Relaxed structures: F-43m GaSb(100) on I-4 ZnGa2Te4(100)

4 cells of GaSb(100) on 1 of ZnGa2Te4(100), with [010] along [010]; the film is strained by −2.2% and −3.2% in the plane and +2.8% along its normal. The learned potential PET-MAD placed the film on the substrate, for up to three pairs of terminations. DFT then relaxed up to 6 Å on each side of the interface, with the rest of the substrate held and the rest of the film rigid, and the same atoms of each slab alone.

The strained slab of F-43m GaSb(100) alone (32 Ga and 32 Sb atoms), relaxed in r2SCAN+rVV10:
64
Lattice="5.9775 0 0 0 11.8225 0 0 0 35.84" pbc="T T F"
Ga 3.645 0.071 6.727
Ga 3.643 5.981 6.725
Sb 1.883 1.821 6.824
Sb 5.407 4.233 6.823
Sb 1.883 7.732 6.822
Sb 5.407 10.145 6.824
Ga 0.654 0.073 8.486
Ga 3.643 3.029 8.489
Ga 0.654 5.984 8.485
Ga 3.643 8.939 8.489
Sb 5.132 1.544 10.077
Sb 2.155 4.515 10.076
Sb 5.132 7.455 10.077
Sb 2.155 10.426 10.077
Ga 3.645 0.072 11.636
Ga 0.656 3.027 11.636
Ga 3.645 5.983 11.636
Ga 0.656 8.939 11.636
Sb 2.151 1.55 13.205
Sb 5.14 4.505 13.205
Sb 2.151 7.461 13.205
Sb 5.14 10.416 13.205
Ga 0.656 0.072 14.775
Ga 3.645 3.027 14.775
Ga 0.656 5.983 14.775
Ga 3.645 8.939 14.775
Sb 5.14 1.55 16.344
Sb 2.151 4.505 16.344
Sb 5.14 7.461 16.344
Sb 2.151 10.416 16.344
Ga 3.645 0.072 17.914
Ga 0.656 3.027 17.914
Ga 3.645 5.983 17.914
Ga 0.656 8.939 17.914
Sb 2.151 1.55 19.483
Sb 5.14 4.505 19.483
Sb 2.151 7.461 19.483
Sb 5.14 10.416 19.483
Ga 0.656 0.072 21.053
Ga 3.645 3.027 21.053
Ga 0.656 5.983 21.053
Ga 3.645 8.939 21.053
Sb 5.14 1.55 22.622
Sb 2.151 4.505 22.622
Sb 5.14 7.461 22.622
Sb 2.151 10.416 22.622
Ga 3.645 0.072 24.192
Ga 0.656 3.027 24.192
Ga 3.645 5.983 24.192
Ga 0.656 8.939 24.192
Sb 2.145 1.564 25.752
Sb 5.151 4.496 25.754
Sb 2.145 7.475 25.752
Sb 5.151 10.408 25.754
Ga 0.659 0.078 27.361
Ga 3.647 3.028 27.367
Ga 0.659 5.989 27.361
Ga 3.647 8.94 27.367
Sb 4.887 1.292 29.004
Sb 2.42 4.779 29.005
Sb 4.887 7.203 29.004
Sb 2.42 10.691 29.005
Ga 0.672 3.029 29.147
Ga 0.672 8.94 29.147

The interface (48 Ga, 32 Sb, 32 Te and 8 Zn atoms), relaxed in r2SCAN+rVV10:
120
Lattice="5.9775 0 0 0 11.8225 0 0 0 64" pbc="T T F"
Te 4.536 7.309 7.046
Te 1.435 10.416 7.134
Ga 5.94 8.798 8.553
Zn 3.367 6.391 9.069
Ga 2.614 11.374 9.136
Te 1.415 1.615 10.139
Te 4.578 4.334 10.16
Te 1.5 7.566 10.4
Te 4.485 10.184 10.397
Zn 0.006 0.038 11.783
Ga 3.004 2.971 11.779
Ga 0.007 5.898 11.771
Te 4.397 7.489 13.17
Te 1.596 10.245 13.186
Te 4.569 1.577 13.373
Te 1.393 4.334 13.358
Ga 2.989 0 14.766
Zn 2.989 5.911 14.766
Ga 0 8.867 14.766
Te 1.409 1.577 16.159
Te 4.585 4.334 16.175
Te 4.381 10.245 16.346
Te 1.58 7.489 16.362
Zn 0 0 17.755
Ga 2.989 2.956 17.755
Ga 0 5.911 17.755
Te 4.397 7.489 19.148
Te 1.596 10.245 19.163
Te 1.393 4.334 19.335
Te 4.569 1.577 19.351
Ga 2.989 0 20.744
Zn 2.989 5.911 20.744
Ga 0 8.867 20.744
Te 1.409 1.577 22.136
Te 4.585 4.334 22.152
Te 1.58 7.489 22.34
Te 4.381 10.245 22.324
Zn 0 0 23.732
Ga 2.989 2.956 23.732
Ga 0 5.911 23.732
Te 4.397 7.489 25.125
Te 1.596 10.245 25.141
Te 4.569 1.577 25.328
Te 1.393 4.334 25.313
Zn 2.882 5.964 26.708
Ga 0.018 8.874 26.71
Ga 3.044 11.77 26.729
Te 1.508 1.503 28.14
Te 4.551 4.469 28.05
Te 1.518 7.524 28.358
Te 4.495 10.244 28.361
Ga 3.173 2.894 29.647
Ga 5.435 6.397 29.68
Zn 0.36 11.617 29.798
Te 1.02 4.201 30.658
Te 4.754 1.543 31.337
Sb 2.038 10.031 31.293
Ga 4.38 7.915 31.489
Ga 3.162 0.051 32.822
Ga 0.163 9.078 32.882
Sb 3.068 6.054 33.126
Ga 1.18 4.051 33.223
Sb 1.973 1.847 34.443
Sb 4.914 10.778 34.505
Sb 5.057 4.802 34.668
Sb 1.757 7.933 34.722
Ga 0.428 0.441 36.104
Ga 3.426 3.272 36.127
Ga 3.486 9.339 36.148
Ga 0.436 6.342 36.252
Sb 4.919 1.882 37.724
Sb 1.93 4.838 37.724
Sb 4.919 7.793 37.724
Sb 1.93 10.749 37.724
Ga 3.425 0.405 39.294
Ga 0.436 3.36 39.294
Ga 3.425 6.316 39.294
Ga 0.436 9.271 39.294
Sb 1.93 1.882 40.863
Sb 4.919 4.838 40.863
Sb 1.93 7.793 40.863
Sb 4.919 10.749 40.863
Ga 0.436 0.405 42.433
Ga 3.425 3.36 42.433
Ga 0.436 6.316 42.433
Ga 3.425 9.271 42.433
Sb 4.919 1.882 44.002
Sb 1.93 4.838 44.002
Sb 4.919 7.793 44.002
Sb 1.93 10.749 44.002
Ga 3.425 0.405 45.572
Ga 0.436 3.36 45.572
Ga 3.425 6.316 45.572
Ga 0.436 9.271 45.572
Sb 1.93 1.882 47.141
Sb 4.919 4.838 47.141
Sb 1.93 7.793 47.141
Sb 4.919 10.749 47.141
Ga 0.436 0.405 48.711
Ga 3.425 3.36 48.711
Ga 0.436 6.316 48.711
Ga 3.425 9.271 48.711
Sb 4.919 1.882 50.28
Sb 1.93 4.838 50.28
Sb 4.919 7.793 50.28
Sb 1.93 10.749 50.28
Ga 3.404 0.392 51.858
Ga 0.454 3.375 51.858
Ga 3.404 6.303 51.858
Ga 0.454 9.286 51.858
Sb 4.927 4.847 53.446
Sb 4.927 10.758 53.446
Sb 1.939 1.892 53.462
Sb 1.939 7.803 53.462
Ga 0.063 0.793 54.941
Ga 3.818 2.993 54.939
Ga 0.063 6.705 54.941
Ga 3.818 8.904 54.939
Sb 4.9 1.87 56.947
Sb 4.9 7.781 56.947

The strained slab of F-43m GaSb(100) alone (32 Ga and 32 Sb atoms), relaxed in r2SCAN+rVV10:
64
Lattice="5.9775 0 0 0 11.8225 0 0 0 40.32" pbc="T T F"
Sb 2.34 10.244 7.396
Ga 4.158 8.428 8.223
Ga 0.813 3.806 8.373
Ga 0.423 9.188 8.928
Sb 3.072 6.054 8.969
Ga 3.044 11.802 9.366
Sb 1.827 2.034 10.452
Sb 5.059 4.704 10.505
Sb 1.791 7.816 10.745
Sb 5.066 10.779 10.652
Ga 3.444 3.331 12.113
Ga 0.528 0.508 12.189
Ga 0.344 6.232 12.217
Ga 3.474 9.297 12.167
Sb 4.924 1.876 13.737
Sb 1.935 4.832 13.737
Sb 4.924 7.787 13.737
Sb 1.935 10.743 13.737
Ga 3.43 0.398 15.306
Ga 0.441 3.354 15.306
Ga 3.429 6.309 15.306
Ga 0.441 9.265 15.306
Sb 1.935 1.876 16.876
Sb 4.924 4.832 16.876
Sb 1.935 7.787 16.876
Sb 4.924 10.743 16.876
Ga 0.441 0.398 18.445
Ga 3.429 3.354 18.445
Ga 0.441 6.309 18.445
Ga 3.429 9.265 18.445
Sb 4.924 1.876 20.015
Sb 1.935 4.832 20.015
Sb 4.924 7.787 20.015
Sb 1.935 10.743 20.015
Ga 3.43 0.398 21.584
Ga 0.441 3.354 21.584
Ga 3.429 6.309 21.584
Ga 0.441 9.265 21.584
Sb 1.935 1.876 23.154
Sb 4.924 4.832 23.154
Sb 1.935 7.787 23.154
Sb 4.924 10.743 23.154
Ga 0.441 0.398 24.724
Ga 3.429 3.354 24.724
Ga 0.441 6.309 24.724
Ga 3.429 9.265 24.724
Sb 4.924 1.876 26.293
Sb 1.935 4.832 26.293
Sb 4.924 7.787 26.293
Sb 1.935 10.743 26.293
Ga 3.409 0.385 27.87
Ga 0.458 3.369 27.871
Ga 3.409 6.297 27.87
Ga 0.458 9.28 27.871
Sb 1.944 1.886 29.474
Sb 4.932 4.841 29.459
Sb 1.944 7.797 29.474
Sb 4.932 10.752 29.459
Ga 0.068 0.787 30.954
Ga 3.822 2.987 30.952
Ga 0.068 6.698 30.954
Ga 3.822 8.898 30.952
Sb 4.905 1.863 32.96
Sb 4.905 7.775 32.96
